Relaxed surfaces of Ni4Mg3O8 (R-3m)

Miller indices refer to the conventional cell with roughly a = 5.9 Å, c = 14.4 Å. A slab's termination, or an adsorbate's site, needn't be the most stable one. Unless it was free, the lattice is the bulk crystal's, which may come from another functional.

A (02-21) slab (24 Mg, 32 Ni and 64 O atoms, net moment 4 μB), relaxed in r2SCAN+U:
120
Lattice="5.8924 0 0 0 19.4267 0 0 0 24.3682" pbc="T T F"
O 2.844 9.713 6.059
Mg 1.759 8.11 6.215
Mg 2.941 12.381 6.155
Mg 4.706 17.573 6.383
O 5.82 19.06 6.369
O 1.514 4.298 6.567
O 4.404 4.274 6.6
O 0.09 8.999 6.633
O 1.575 13.695 6.621
O 4.274 13.731 6.599
O 3.175 18.749 6.649
Ni 0.004 5.331 7.086
Ni 2.973 5.352 7.142
Ni 1.492 0.414 7.174
Ni 4.473 0.562 7.232
Ni 4.4 10.094 7.216
Ni 0 14.84 7.188
Ni 2.904 14.914 7.182
Ni 1.426 10.309 7.318
O 1.462 6.607 7.477
O 4.28 16.168 7.605
O 4.47 6.471 7.659
O 1.545 16.103 7.686
O 5.845 1.739 7.825
O 3.006 1.661 7.918
O 2.941 11.553 7.926
O 5.838 11.444 8.054
Mg 1.437 3.132 8.253
Mg 4.466 3.163 8.324
Mg 5.756 7.946 8.322
Mg 2.775 17.61 8.345
Mg 4.388 12.831 8.546
Mg 1.471 12.846 8.567
O 0.033 4.49 8.916
O 2.931 4.427 8.986
O 4.514 9.42 9.137
O 5.861 14.118 9.107
O 2.945 14.174 9.054
O 1.592 19.108 9.096
O 4.29 19.112 9.108
O 1.321 9.441 9.154
Ni 4.425 5.736 9.605
Ni 1.466 5.754 9.599
Ni 2.947 0.884 9.652
Ni 5.886 0.909 9.691
Ni 5.86 10.61 9.743
Ni 1.463 15.445 9.691
Ni 4.394 15.453 9.705
Ni 2.928 10.62 9.776
O 1.616 2.089 10.173
O 4.256 2.096 10.209
O 5.882 7.111 10.207
O 1.292 11.802 10.323
O 4.541 11.797 10.335
O 2.931 16.818 10.265
O 2.924 7.016 10.426
O 5.875 16.698 10.499
Mg 2.911 3.54 10.831
Mg 1.451 8.406 10.915
Mg 4.397 8.399 10.943
Mg 4.403 18.11 10.917
Mg 5.86 13.265 11.03
Mg 1.456 18.119 10.951
O 2.928 0.105 11.365
O 5.871 9.788 11.431
O 1.593 5.007 11.523
O 4.237 5.002 11.535
O 2.937 9.693 11.65
O 5.876 19.413 11.601
O 1.312 14.706 11.655
O 4.563 14.713 11.691
Ni 2.912 6.194 12.115
Ni 5.873 6.184 12.08
Ni 1.446 1.352 12.159
Ni 4.408 1.361 12.171
Ni 0.003 15.918 12.214
Ni 2.941 15.892 12.174
Ni 1.479 11.068 12.252
Ni 4.412 11.052 12.257
O 1.568 7.386 12.72
O 4.266 7.364 12.704
O 5.889 2.625 12.81
O 2.913 2.688 12.754
O 1.346 17.118 12.758
O 4.539 17.121 12.77
O 2.981 12.307 12.948
O 5.878 12.375 12.874
Mg 1.439 3.973 13.314
Mg 4.416 3.959 13.294
Mg 2.814 8.858 13.538
Mg 1.521 13.638 13.538
Mg 5.715 18.625 13.525
Mg 4.385 13.669 13.611
O 2.888 5.361 13.802
O 5.885 5.253 13.925
O 0.061 15.14 13.948
O 2.902 15.06 14.039
O 4.492 0.71 14.183
O 1.525 10.328 14.2
O 1.333 0.645 14.266
O 4.412 10.188 14.389
Ni 4.369 6.491 14.537
Ni 1.452 6.708 14.64
Ni 1.528 16.241 14.632
Ni 5.85 1.898 14.688
Ni 2.946 1.97 14.678
Ni 0.028 11.444 14.719
Ni 4.441 16.386 14.691
Ni 2.954 11.466 14.779
O 4.522 3.119 15.24
O 3.035 7.799 15.227
O 0.231 17.483 15.214
O 1.325 3.084 15.262
O 1.461 12.523 15.262
O 4.464 12.502 15.295
O 2.877 17.17 15.495
Mg 1.764 18.658 15.478
Mg 4.707 8.68 15.648
Mg 5.886 4.443 15.707
O 5.786 7.067 15.81

A (02-21) slab with H added as an adsorbate (1 H, 24 Mg, 32 Ni and 64 O atoms, net moment 5 μB), relaxed in r2SCAN+U with the first 35 atoms held:
121
Lattice="5.8924 0 0 0 19.4267 0 0 0 24.3682" pbc="T T F"
O 2.844 9.713 6.059
Mg 1.759 8.11 6.215
Mg 2.941 12.381 6.155
Mg 4.706 17.573 6.383
O 5.82 19.06 6.369
O 1.514 4.298 6.567
O 4.404 4.274 6.6
O 0.09 8.999 6.633
O 1.575 13.695 6.621
O 4.274 13.731 6.599
O 3.175 18.749 6.649
Ni 0.004 5.331 7.086
Ni 2.973 5.352 7.142
Ni 1.492 0.414 7.174
Ni 4.473 0.562 7.232
Ni 4.4 10.094 7.216
Ni 0 14.84 7.188
Ni 2.904 14.914 7.182
Ni 1.426 10.309 7.318
O 1.462 6.607 7.477
O 4.28 16.168 7.605
O 4.47 6.471 7.659
O 1.545 16.103 7.686
O 5.845 1.739 7.825
O 3.006 1.661 7.918
O 2.941 11.553 7.926
O 5.838 11.444 8.054
Mg 1.437 3.132 8.253
Mg 4.466 3.163 8.324
Mg 5.756 7.946 8.322
Mg 2.775 17.61 8.345
Mg 4.388 12.831 8.546
Mg 1.471 12.846 8.567
O 0.033 4.49 8.916
O 2.945 14.174 9.054
O 2.931 4.425 8.983
O 4.516 9.421 9.139
O 5.861 14.121 9.108
O 1.591 19.107 9.094
O 4.29 19.111 9.105
O 1.32 9.442 9.154
Ni 4.424 5.736 9.602
Ni 1.465 5.756 9.595
Ni 2.947 0.883 9.65
Ni 5.885 0.911 9.689
Ni 5.861 10.611 9.748
Ni 1.463 15.446 9.685
Ni 4.396 15.453 9.702
Ni 2.929 10.62 9.782
O 1.615 2.087 10.171
O 4.255 2.094 10.207
O 5.881 7.111 10.207
O 1.292 11.806 10.329
O 4.542 11.799 10.344
O 2.933 16.819 10.264
O 2.924 7.013 10.422
O 5.875 16.701 10.5
Mg 2.91 3.541 10.826
Mg 1.454 8.405 10.918
Mg 4.396 8.399 10.948
Mg 1.456 18.125 10.945
Mg 4.404 18.116 10.912
Mg 5.852 13.256 11.036
O 2.927 0.103 11.364
O 5.873 9.788 11.436
O 1.588 5 11.513
O 4.236 4.993 11.525
O 2.941 9.691 11.64
O 1.315 14.717 11.645
O 5.875 19.413 11.6
O 4.567 14.723 11.694
Ni 2.909 6.186 12.107
Ni 5.871 6.18 12.072
Ni 1.444 1.353 12.155
Ni 4.404 1.36 12.168
Ni 0.005 15.926 12.211
Ni 2.95 15.907 12.166
Ni 4.42 11.039 12.276
Ni 1.487 11.058 12.271
O 4.263 7.349 12.703
O 1.564 7.374 12.716
O 5.884 2.619 12.808
O 2.91 2.681 12.751
O 1.351 17.125 12.754
O 4.547 17.13 12.769
O 0.011 12.403 12.897
O 2.994 12.318 12.963
Mg 1.433 3.97 13.302
Mg 4.411 3.955 13.283
Mg 1.547 13.67 13.462
Mg 5.719 18.64 13.524
Mg 2.804 8.855 13.556
Mg 4.399 13.666 13.649
O 2.882 5.341 13.787
O 5.88 5.244 13.908
O 0.073 15.15 13.95
O 2.909 15.083 14.028
O 4.486 0.71 14.191
O 1.59 10.327 14.2
O 1.329 0.65 14.259
O 4.343 10.124 14.347
Ni 4.352 6.465 14.533
Ni 1.443 6.69 14.637
Ni 1.536 16.257 14.623
Ni 5.846 1.902 14.689
Ni 2.943 1.98 14.677
Ni 0.012 11.457 14.732
Ni 4.447 16.403 14.684
Ni 3.012 11.45 14.765
O 4.52 3.123 15.24
O 3.019 7.752 15.24
O 0.241 17.492 15.214
O 1.319 3.087 15.262
O 4.381 12.519 15.336
O 1.591 12.66 15.288
O 2.882 17.17 15.508
Mg 1.783 18.67 15.462
Mg 4.694 8.649 15.615
Mg 5.883 4.458 15.698
O 5.777 7.031 15.811
H 1.754 13.119 16.116

A (02-21) slab with H added as an adsorbate (1 H, 24 Mg, 32 Ni and 64 O atoms, net moment 3 μB), relaxed in r2SCAN+U with the first 35 atoms held:
121
Lattice="5.8924 0 0 0 19.4267 0 0 0 24.3682" pbc="T T F"
O 2.844 9.713 6.059
Mg 1.759 8.11 6.215
Mg 2.941 12.381 6.155
Mg 4.706 17.573 6.383
O 5.82 19.06 6.369
O 1.514 4.298 6.567
O 4.404 4.274 6.6
O 0.09 8.999 6.633
O 1.575 13.695 6.621
O 4.274 13.731 6.599
O 3.175 18.749 6.649
Ni 0.004 5.331 7.086
Ni 2.973 5.352 7.142
Ni 1.492 0.414 7.174
Ni 4.473 0.562 7.232
Ni 4.4 10.094 7.216
Ni 0 14.84 7.188
Ni 2.904 14.914 7.182
Ni 1.426 10.309 7.318
O 1.462 6.607 7.477
O 4.28 16.168 7.605
O 4.47 6.471 7.659
O 1.545 16.103 7.686
O 5.845 1.739 7.825
O 3.006 1.661 7.918
O 2.941 11.553 7.926
O 5.838 11.444 8.054
Mg 1.437 3.132 8.253
Mg 4.466 3.163 8.324
Mg 5.756 7.946 8.322
Mg 2.775 17.61 8.345
Mg 4.388 12.831 8.546
Mg 1.471 12.846 8.567
O 0.033 4.49 8.916
O 2.945 14.174 9.054
O 2.931 4.425 8.982
O 4.514 9.421 9.139
O 5.861 14.122 9.105
O 1.591 19.107 9.096
O 4.29 19.111 9.107
O 1.319 9.442 9.155
Ni 4.424 5.737 9.601
Ni 1.466 5.758 9.593
Ni 2.947 0.883 9.652
Ni 5.885 0.91 9.69
Ni 5.86 10.611 9.747
Ni 1.465 15.447 9.687
Ni 4.394 15.454 9.704
Ni 2.927 10.622 9.786
O 1.615 2.086 10.172
O 4.255 2.093 10.209
O 5.881 7.114 10.206
O 1.294 11.802 10.326
O 4.538 11.798 10.339
O 2.933 16.819 10.266
O 2.923 7.017 10.421
O 5.876 16.701 10.505
Mg 2.909 3.54 10.825
Mg 1.454 8.41 10.92
Mg 4.394 8.402 10.947
Mg 4.403 18.113 10.916
Mg 5.853 13.263 11.024
Mg 1.458 18.122 10.951
O 2.927 0.103 11.367
O 5.87 9.788 11.435
O 1.589 5 11.509
O 4.233 4.994 11.523
O 1.318 14.719 11.644
O 5.875 19.411 11.604
O 2.939 9.696 11.656
O 4.563 14.725 11.689
Ni 2.908 6.187 12.105
Ni 5.871 6.18 12.066
Ni 1.444 1.351 12.159
Ni 4.403 1.359 12.172
Ni 0.005 15.921 12.214
Ni 2.949 15.895 12.174
Ni 4.427 11.047 12.278
Ni 1.463 11.055 12.284
O 1.566 7.376 12.717
O 4.262 7.351 12.703
O 5.884 2.618 12.808
O 2.909 2.682 12.752
O 0.001 12.42 12.842
O 1.352 17.119 12.76
O 4.544 17.124 12.774
O 2.985 12.294 13.002
Mg 1.431 3.968 13.3
Mg 4.414 3.953 13.281
Mg 1.523 13.645 13.472
Mg 5.713 18.638 13.529
Mg 2.816 8.844 13.562
Mg 4.414 13.632 13.642
O 2.88 5.342 13.785
O 5.881 5.245 13.894
O 0.07 15.141 13.953
O 2.905 15.053 14.041
O 4.484 0.715 14.195
O 1.562 10.3 14.222
O 1.33 0.655 14.266
O 4.372 10.102 14.38
Ni 4.357 6.458 14.524
Ni 1.449 6.679 14.63
Ni 1.538 16.246 14.624
Ni 5.845 1.91 14.693
Ni 2.941 1.988 14.682
Ni 4.448 16.389 14.684
Ni 5.891 11.349 14.818
Ni 3 11.416 14.779
O 4.521 3.135 15.239
O 3.032 7.743 15.245
O 0.244 17.487 15.213
O 1.316 3.098 15.262
O 4.416 12.447 15.331
O 1.503 12.592 15.297
O 2.886 17.16 15.506
Mg 1.791 18.664 15.453
Mg 5.881 4.483 15.703
Mg 4.72 8.616 15.65
O 5.777 6.964 15.84
H 1.548 13.017 16.157

A (02-21) slab with H added as an adsorbate (1 H, 24 Mg, 32 Ni and 64 O atoms, net moment 3 μB), relaxed in r2SCAN+U with the first 35 atoms held:
121
Lattice="5.8924 0 0 0 19.4267 0 0 0 24.3682" pbc="T T F"
O 2.844 9.713 6.059
Mg 1.759 8.11 6.215
Mg 2.941 12.381 6.155
Mg 4.706 17.573 6.383
O 5.82 19.06 6.369
O 1.514 4.298 6.567
O 4.404 4.274 6.6
O 0.09 8.999 6.633
O 1.575 13.695 6.621
O 4.274 13.731 6.599
O 3.175 18.749 6.649
Ni 0.004 5.331 7.086
Ni 2.973 5.352 7.142
Ni 1.492 0.414 7.174
Ni 4.473 0.562 7.232
Ni 4.4 10.094 7.216
Ni 0 14.84 7.188
Ni 2.904 14.914 7.182
Ni 1.426 10.309 7.318
O 1.462 6.607 7.477
O 4.28 16.168 7.605
O 4.47 6.471 7.659
O 1.545 16.103 7.686
O 5.845 1.739 7.825
O 3.006 1.661 7.918
O 2.941 11.553 7.926
O 5.838 11.444 8.054
Mg 1.437 3.132 8.253
Mg 4.466 3.163 8.324
Mg 5.756 7.946 8.322
Mg 2.775 17.61 8.345
Mg 4.388 12.831 8.546
Mg 1.471 12.846 8.567
O 0.033 4.49 8.916
O 2.945 14.174 9.054
O 2.931 4.427 8.988
O 4.514 9.419 9.139
O 5.865 14.117 9.107
O 1.591 19.111 9.093
O 4.288 19.115 9.109
O 1.322 9.439 9.154
Ni 4.424 5.735 9.606
Ni 1.464 5.754 9.601
Ni 2.945 0.886 9.652
Ni 5.884 0.911 9.688
Ni 5.861 10.611 9.745
Ni 1.464 15.444 9.692
Ni 4.396 15.453 9.699
Ni 2.929 10.622 9.779
O 1.613 2.09 10.174
O 4.253 2.097 10.212
O 5.88 7.109 10.21
O 1.294 11.803 10.324
O 4.542 11.798 10.337
O 2.93 16.818 10.261
O 2.921 7.013 10.43
O 5.874 16.702 10.486
Mg 2.909 3.54 10.832
Mg 1.449 8.409 10.918
Mg 4.396 8.402 10.946
Mg 1.455 18.114 10.934
Mg 4.401 18.107 10.913
Mg 5.866 13.265 11.038
O 2.923 0.104 11.364
O 5.871 9.788 11.434
O 1.588 5 11.527
O 4.232 4.994 11.54
O 5.877 19.419 11.595
O 2.936 9.695 11.652
O 1.319 14.712 11.667
O 4.56 14.717 11.666
Ni 2.908 6.189 12.118
Ni 5.869 6.18 12.081
Ni 4.4 1.347 12.173
Ni 1.441 1.354 12.151
Ni 2.95 15.894 12.179
Ni 5.885 15.915 12.204
Ni 1.484 11.081 12.258
Ni 4.414 11.059 12.263
O 1.564 7.382 12.722
O 4.262 7.359 12.705
O 1.334 17.14 12.735
O 5.879 2.609 12.823
O 2.903 2.674 12.765
O 4.537 17.132 12.764
O 5.885 12.374 12.88
O 2.982 12.322 12.958
Mg 1.432 3.967 13.319
Mg 4.404 3.951 13.297
Mg 2.809 8.862 13.538
Mg 5.776 18.61 13.491
Mg 1.536 13.676 13.575
Mg 4.397 13.681 13.622
O 2.883 5.354 13.807
O 5.876 5.244 13.928
O 0.013 15.106 13.925
O 2.984 15.102 14.092
O 4.484 0.666 14.202
O 1.531 10.335 14.203
O 1.314 0.637 14.316
O 4.414 10.192 14.387
Ni 4.363 6.492 14.538
Ni 1.448 6.707 14.643
Ni 1.524 16.318 14.561
Ni 2.93 1.944 14.684
Ni 5.833 1.885 14.7
Ni 0.034 11.45 14.722
Ni 4.471 16.382 14.682
Ni 2.959 11.471 14.783
H 3.683 18.488 15.112
O 4.503 3.104 15.242
O 3.033 7.801 15.226
O 1.306 3.07 15.276
O 1.468 12.529 15.275
O 4.469 12.498 15.308
O 0.127 17.531 15.257
O 3.135 17.76 15.484
Mg 4.707 8.686 15.643
Mg 5.867 4.434 15.705
Mg 1.498 18.722 15.679
O 5.782 7.069 15.808

A (02-21) slab with H added as an adsorbate (1 H, 24 Mg, 32 Ni and 64 O atoms, net moment 5 μB), relaxed in r2SCAN+U with the first 35 atoms held:
121
Lattice="5.8924 0 0 0 19.4267 0 0 0 24.3682" pbc="T T F"
O 2.844 9.713 6.059
Mg 1.759 8.11 6.215
Mg 2.941 12.381 6.155
Mg 4.706 17.573 6.383
O 5.82 19.06 6.369
O 1.514 4.298 6.567
O 4.404 4.274 6.6
O 0.09 8.999 6.633
O 1.575 13.695 6.621
O 4.274 13.731 6.599
O 3.175 18.749 6.649
Ni 0.004 5.331 7.086
Ni 2.973 5.352 7.142
Ni 1.492 0.414 7.174
Ni 4.473 0.562 7.232
Ni 4.4 10.094 7.216
Ni 0 14.84 7.188
Ni 2.904 14.914 7.182
Ni 1.426 10.309 7.318
O 1.462 6.607 7.477
O 4.28 16.168 7.605
O 4.47 6.471 7.659
O 1.545 16.103 7.686
O 5.845 1.739 7.825
O 3.006 1.661 7.918
O 2.941 11.553 7.926
O 5.838 11.444 8.054
Mg 1.437 3.132 8.253
Mg 4.466 3.163 8.324
Mg 5.756 7.946 8.322
Mg 2.775 17.61 8.345
Mg 4.388 12.831 8.546
Mg 1.471 12.846 8.567
O 0.033 4.49 8.916
O 2.945 14.174 9.054
O 2.932 4.428 8.99
O 4.514 9.416 9.141
O 5.861 14.116 9.113
O 1.591 19.116 9.082
O 4.286 19.116 9.106
O 1.322 9.436 9.155
Ni 2.946 0.888 9.648
Ni 1.465 5.749 9.609
Ni 4.426 5.732 9.611
Ni 5.879 0.915 9.683
Ni 5.861 10.609 9.746
Ni 1.462 15.446 9.693
Ni 4.384 15.448 9.719
Ni 2.929 10.619 9.779
O 1.614 2.095 10.17
O 4.253 2.099 10.21
O 5.883 7.103 10.218
O 1.293 11.802 10.325
O 4.542 11.796 10.338
O 2.928 16.819 10.252
O 2.926 7.003 10.441
O 5.844 16.692 10.479
Mg 2.914 3.538 10.835
Mg 1.451 8.401 10.921
Mg 1.437 18.122 10.889
Mg 4.388 18.105 10.919
Mg 4.399 8.395 10.952
Mg 5.861 13.276 11.038
O 2.918 0.107 11.356
O 5.872 9.786 11.435
O 1.593 4.99 11.541
O 4.241 4.984 11.55
O 5.869 0.003 11.577
O 2.936 9.687 11.654
O 1.32 14.726 11.664
O 4.557 14.717 11.722
Ni 1.443 1.35 12.126
Ni 2.916 6.179 12.13
Ni 5.875 6.169 12.096
Ni 4.408 1.336 12.17
Ni 0.011 15.937 12.212
Ni 2.916 15.93 12.213
Ni 1.482 11.078 12.254
Ni 4.415 11.054 12.261
O 1.324 17.201 12.637
O 4.271 7.349 12.714
O 1.569 7.37 12.731
O 0.005 2.592 12.832
O 2.908 2.655 12.769
O 4.53 17.134 12.797
O 2.98 12.32 12.948
O 5.888 12.381 12.877
Mg 4.411 3.932 13.307
Mg 1.447 3.952 13.333
Mg 2.802 8.859 13.54
Mg 5.824 18.557 13.477
Mg 1.541 13.665 13.562
Mg 4.391 13.671 13.594
O 2.897 5.342 13.822
O 5.884 5.221 13.96
O 0.108 15.133 13.963
O 2.941 15.094 14.109
O 4.506 0.632 14.165
O 1.528 10.338 14.201
O 1.324 0.556 14.374
O 4.409 10.21 14.365
Ni 4.378 6.493 14.557
H 3.161 18.049 14.566
Ni 5.844 1.833 14.692
Ni 2.943 1.882 14.675
Ni 1.46 6.704 14.66
Ni 0.033 11.458 14.716
Ni 1.517 16.199 14.749
Ni 4.491 16.289 14.692
Ni 2.957 11.478 14.777
O 4.508 3.049 15.238
O 3.043 7.808 15.228
O 1.323 3.014 15.28
O 1.469 12.528 15.273
O 4.467 12.516 15.294
O 0.137 17.394 15.291
O 2.917 17.502 15.342
Mg 4.71 8.716 15.623
Mg 5.877 4.354 15.704
O 5.802 7.133 15.786
Mg 1.425 18.66 15.756

A (02-21) slab with H added as an adsorbate (1 H, 24 Mg, 32 Ni and 64 O atoms, net moment 5 μB), relaxed in r2SCAN+U with the first 35 atoms held:
121
Lattice="5.8924 0 0 0 19.4267 0 0 0 24.3682" pbc="T T F"
O 2.844 9.713 6.059
Mg 1.759 8.11 6.215
Mg 2.941 12.381 6.155
Mg 4.706 17.573 6.383
O 5.82 19.06 6.369
O 1.514 4.298 6.567
O 4.404 4.274 6.6
O 0.09 8.999 6.633
O 1.575 13.695 6.621
O 4.274 13.731 6.599
O 3.175 18.749 6.649
Ni 0.004 5.331 7.086
Ni 2.973 5.352 7.142
Ni 1.492 0.414 7.174
Ni 4.473 0.562 7.232
Ni 4.4 10.094 7.216
Ni 0 14.84 7.188
Ni 2.904 14.914 7.182
Ni 1.426 10.309 7.318
O 1.462 6.607 7.477
O 4.28 16.168 7.605
O 4.47 6.471 7.659
O 1.545 16.103 7.686
O 5.845 1.739 7.825
O 3.006 1.661 7.918
O 2.941 11.553 7.926
O 5.838 11.444 8.054
Mg 1.437 3.132 8.253
Mg 4.466 3.163 8.324
Mg 5.756 7.946 8.322
Mg 2.775 17.61 8.345
Mg 4.388 12.831 8.546
Mg 1.471 12.846 8.567
O 0.033 4.49 8.916
O 2.945 14.174 9.054
O 2.932 4.432 9.003
O 4.514 9.417 9.135
O 5.86 14.118 9.101
O 1.591 19.107 9.092
O 4.29 19.108 9.102
O 1.312 9.435 9.152
Ni 4.433 5.72 9.641
Ni 2.948 0.885 9.65
Ni 5.887 0.911 9.687
Ni 1.461 5.729 9.655
Ni 5.856 10.609 9.736
Ni 1.46 15.446 9.685
Ni 4.39 15.456 9.696
Ni 2.923 10.612 9.759
O 1.623 2.091 10.177
O 4.255 2.094 10.21
O 5.881 7.111 10.235
O 1.285 11.806 10.306
O 4.538 11.805 10.311
O 2.925 16.815 10.261
O 2.928 7.011 10.487
O 5.868 16.693 10.493
Mg 2.925 3.569 10.862
Mg 1.457 8.386 10.922
Mg 4.389 8.382 10.934
Mg 1.454 18.119 10.938
Mg 4.398 18.111 10.908
Mg 5.855 13.275 11.015
O 2.927 0.099 11.359
O 5.864 9.779 11.449
O 1.541 4.98 11.58
O 4.324 4.973 11.578
O 2.922 9.701 11.609
O 1.302 14.706 11.645
O 5.878 19.402 11.584
O 4.547 14.709 11.676
Ni 1.449 1.346 12.145
Ni 5.877 6.171 12.13
Ni 4.414 1.351 12.159
Ni 2.931 6.215 12.192
Ni 1.467 11.084 12.205
Ni 4.375 11.088 12.209
Ni 2.926 15.89 12.166
Ni 5.88 15.909 12.204
O 0.002 2.597 12.846
O 2.92 2.672 12.771
O 1.433 7.571 12.85
O 4.416 7.566 12.848
O 1.328 17.106 12.754
O 4.525 17.105 12.761
O 2.926 12.326 12.918
O 5.864 12.395 12.854
Mg 1.454 3.956 13.333
Mg 4.416 3.955 13.323
Mg 2.924 8.877 13.521
Mg 1.49 13.639 13.534
Mg 5.741 18.576 13.493
Mg 4.354 13.673 13.574
O 2.93 5.38 13.896
Mg 5.869 8.76 13.871
O 0.038 15.126 13.941
O 2.88 15.05 14.031
O 4.495 0.624 14.14
O 5.882 5.204 14.088
O 1.431 10.244 14.119
O 4.414 10.241 14.123
O 1.336 0.552 14.226
Ni 2.951 1.857 14.649
Ni 1.505 16.219 14.632
Ni 5.852 1.781 14.67
Ni 1.441 6.597 14.667
Ni 4.415 6.591 14.665
Ni 2.923 11.432 14.712
Ni 5.868 11.442 14.687
Ni 4.415 16.375 14.687
O 2.929 7.798 15.246
O 0.203 17.447 15.22
O 1.351 2.933 15.282
O 4.503 2.97 15.259
O 1.439 12.475 15.251
O 4.405 12.481 15.255
O 5.87 7.537 15.446
O 2.85 17.139 15.508
Mg 1.726 18.618 15.508
Mg 5.885 4.18 15.736
H 2.942 8.213 16.11

A (02-21) slab with H added as an adsorbate (1 H, 24 Mg, 32 Ni and 64 O atoms, net moment 4.1 μB), relaxed in r2SCAN+U with the first 35 atoms held:
121
Lattice="5.8924 0 0 0 19.4267 0 0 0 24.3682" pbc="T T F"
O 2.844 9.713 6.059
Mg 1.759 8.11 6.215
Mg 2.941 12.381 6.155
Mg 4.706 17.573 6.383
O 5.82 19.06 6.369
O 1.514 4.298 6.567
O 4.404 4.274 6.6
O 0.09 8.999 6.633
O 1.575 13.695 6.621
O 4.274 13.731 6.599
O 3.175 18.749 6.649
Ni 0.004 5.331 7.086
Ni 2.973 5.352 7.142
Ni 1.492 0.414 7.174
Ni 4.473 0.562 7.232
Ni 4.4 10.094 7.216
Ni 0 14.84 7.188
Ni 2.904 14.914 7.182
Ni 1.426 10.309 7.318
O 1.462 6.607 7.477
O 4.28 16.168 7.605
O 4.47 6.471 7.659
O 1.545 16.103 7.686
O 5.845 1.739 7.825
O 3.006 1.661 7.918
O 2.941 11.553 7.926
O 5.838 11.444 8.054
Mg 1.437 3.132 8.253
Mg 4.466 3.163 8.324
Mg 5.756 7.946 8.322
Mg 2.775 17.61 8.345
Mg 4.388 12.831 8.546
Mg 1.471 12.846 8.567
O 0.033 4.49 8.916
O 2.945 14.174 9.054
O 2.933 4.428 8.991
O 4.513 9.421 9.14
O 5.861 14.124 9.109
O 1.593 19.103 9.08
O 4.289 19.103 9.092
O 1.317 9.442 9.156
Ni 2.95 0.88 9.643
Ni 1.464 5.748 9.62
Ni 4.425 5.735 9.619
Ni 5.889 0.912 9.678
Ni 5.857 10.611 9.744
Ni 1.459 15.448 9.687
Ni 4.396 15.461 9.694
Ni 2.925 10.616 9.779
O 1.624 2.091 10.15
O 4.255 2.093 10.19
O 5.879 7.108 10.218
O 1.289 11.81 10.322
O 4.536 11.804 10.334
O 2.928 16.813 10.268
O 2.923 7.011 10.436
O 5.873 16.708 10.502
Mg 2.918 3.55 10.848
Mg 1.446 8.393 10.921
Mg 1.441 18.126 10.902
Mg 4.419 18.121 10.891
Mg 4.395 8.389 10.955
Mg 5.855 13.261 11.029
O 2.931 0.063 11.391
O 5.866 9.792 11.431
O 1.59 5.004 11.548
O 5.88 19.406 11.546
O 4.245 5.004 11.558
O 2.927 9.694 11.647
O 1.288 14.74 11.668
O 4.569 14.75 11.683
Ni 1.437 1.38 12.127
Ni 4.425 1.374 12.135
Ni 2.915 6.192 12.137
Ni 5.872 6.173 12.121
Ni 1.471 11.073 12.246
Ni 2.932 15.884 12.171
Ni 5.88 15.945 12.23
Ni 4.399 11.049 12.259
O 2.926 2.688 12.738
O 1.56 7.379 12.731
O 4.267 7.366 12.721
O 5.877 2.626 12.797
O 1.387 17.201 12.797
O 4.489 17.203 12.809
O 2.963 12.327 12.93
O 5.868 12.39 12.866
Mg 4.409 3.944 13.336
Mg 1.447 3.959 13.347
Mg 2.786 8.852 13.535
Mg 5.88 18.64 13.533
Mg 1.5 13.649 13.554
Mg 4.376 13.66 13.607
O 2.901 5.367 13.827
O 0.011 15.131 13.944
Mg 2.926 18.64 13.85
O 1.451 0.531 14.032
O 4.411 0.521 14.045
O 5.884 5.234 14.014
O 2.908 15.033 14.02
O 1.513 10.354 14.186
O 4.387 10.238 14.341
Ni 5.877 1.781 14.623
Ni 4.384 6.52 14.581
Ni 2.93 1.914 14.679
Ni 1.452 6.719 14.678
Ni 0.016 11.464 14.712
Ni 1.52 16.265 14.671
Ni 4.364 16.295 14.706
Ni 2.937 11.489 14.767
O 1.375 3.019 15.249
O 4.487 3.026 15.243
O 3.031 7.836 15.232
O 0.048 17.439 15.247
O 1.446 12.538 15.266
O 4.45 12.515 15.298
O 2.886 17.352 15.317
Mg 4.672 8.768 15.632
Mg 5.883 4.252 15.721
O 5.807 7.247 15.743
H 0.146 17.839 16.115
